Relaxed structures: Zn0.3125Cd0.6875Te/Zn0.25Cd0.25Mg0.5Te on Zn0.375Cd0.625Te(001)

Each layer is strained to the substrate's lattice, and an alloy is one quasirandom cell.

Bulk Zn0.25Cd0.25Mg0.5Te, strained in its (001) plane (4 Cd, 8 Mg, 16 Te and 4 Zn atoms), relaxed in r2SCAN+rVV10:
32
Lattice="8.9972 0 0 0 8.9972 0 0 0 12.8079" pbc="T T T"
Mg 0.028 4.521 0.829
Mg 4.468 4.501 0.794
Zn 0.028 8.994 0.834
Mg 4.467 8.97 0.824
Te 6.83 8.995 2.314
Te 6.747 4.502 2.369
Te 2.158 8.909 2.436
Te 2.241 4.571 2.496
Mg 2.194 2.225 4.012
Cd 6.808 2.233 4.026
Zn 2.184 6.753 4.025
Cd 6.8 6.765 4.036
Te 4.388 6.734 5.507
Te 4.468 2.284 5.575
Te 0.093 6.744 5.694
Te 0.031 2.249 5.754
Zn 0.02 4.506 7.191
Mg 4.473 4.526 7.197
Zn 0.015 8.984 7.176
Cd 4.473 8.985 7.18
Te 6.848 0.017 8.704
Te 6.833 4.471 8.711
Te 2.138 0.015 8.758
Te 2.161 4.506 8.767
Mg 2.215 2.249 10.399
Mg 6.792 2.231 10.402
Mg 2.214 6.773 10.375
Cd 6.818 6.751 10.377
Te 4.494 2.231 11.986
Te 4.481 6.745 11.969
Te 0.016 2.178 12.107
Te 0.044 6.834 12.102

A superlattice of the two layers (21 Cd, 12 Mg, 48 Te and 15 Zn atoms), relaxed in r2SCAN:
96
Lattice="8.9972 0 0 0 8.9972 0 0 0 38.4916" pbc="T T T"
Cd 4.517 4.509 0.715
Zn 4.503 0.012 0.766
Zn 8.991 0.006 0.766
Zn 8.992 4.496 0.761
Te 2.252 8.994 2.191
Te 6.744 0.07 2.252
Te 6.841 4.43 2.326
Te 2.162 4.508 2.261
Zn 6.759 2.235 3.846
Cd 2.239 2.231 3.902
Cd 2.237 6.773 3.914
Cd 6.76 6.772 3.926
Te 4.61 2.249 5.433
Te 8.884 2.238 5.455
Te 0.015 6.749 5.621
Te 4.484 6.745 5.596
Cd 0.014 0.052 7.226
Cd 4.48 0.054 7.219
Cd 0.013 4.436 7.232
Cd 4.482 4.441 7.226
Te 6.751 0.002 8.874
Te 6.745 4.495 8.896
Te 2.239 0.116 8.954
Te 2.249 4.382 8.975
Cd 2.223 6.758 10.549
Zn 2.233 2.238 10.555
Cd 6.774 2.238 10.565
Cd 6.775 6.758 10.561
Te 4.402 2.167 12.088
Te 0.102 2.256 12.165
Te 4.508 6.842 12.216
Te 8.988 6.737 12.299
Zn 0.002 0.044 13.676
Zn 4.504 0.052 13.679
Zn 0.004 4.449 13.706
Cd 4.517 4.459 13.733
Te 2.252 0.018 15.105
Te 6.753 0.128 15.16
Te 2.14 4.487 15.248
Te 6.874 4.367 15.305
Cd 2.211 6.803 16.831
Cd 6.783 6.794 16.78
Cd 2.224 2.2 16.882
Zn 6.797 2.195 16.861
Te 4.607 2.234 18.406
Te 8.911 2.141 18.503
Te 4.507 6.748 18.452
Te 8.984 6.846 18.546
Mg 0.007 4.493 20.03
Mg 4.48 4.488 20.049
Mg 4.476 8.993 20.063
Zn 8.993 8.992 20.089
Te 6.757 4.494 21.621
Te 6.814 8.996 21.587
Te 2.223 4.561 21.704
Te 2.154 8.93 21.66
Zn 2.183 6.754 23.248
Mg 2.193 2.238 23.25
Cd 6.808 2.236 23.295
Cd 6.798 6.756 23.294
Te 4.456 2.283 24.832
Te 4.378 6.727 24.76
Te 0.102 6.746 24.944
Te 0.043 2.249 25.011
Zn 0.023 8.985 26.441
Cd 4.469 8.981 26.446
Zn 0.028 4.509 26.453
Mg 4.475 4.522 26.453
Te 2.138 0.004 28.04
Te 6.851 0.02 27.977
Te 2.17 4.497 28.03
Te 6.833 4.471 27.97
Mg 2.203 6.753 29.648
Mg 2.207 2.248 29.67
Mg 6.807 2.241 29.674
Cd 6.811 6.746 29.654
Te 4.467 6.738 31.245
Te 4.493 2.253 31.252
Te 0.022 2.19 31.388
Te 0.045 6.806 31.382
Mg 4.452 4.509 32.902
Zn 0.036 8.987 32.902
Mg 4.457 8.981 32.879
Mg 0.035 4.51 32.955
Te 6.824 8.988 34.352
Te 6.73 4.503 34.473
Te 2.163 8.918 34.51
Te 2.256 4.592 34.634
Mg 2.211 2.218 36.1
Cd 6.792 2.203 36.091
Cd 6.778 6.789 36.119
Zn 2.202 6.796 36.161
Te 4.477 2.128 37.685
Te 4.412 6.881 37.659
Te 0.023 2.249 37.809
Te 0.065 6.755 37.78
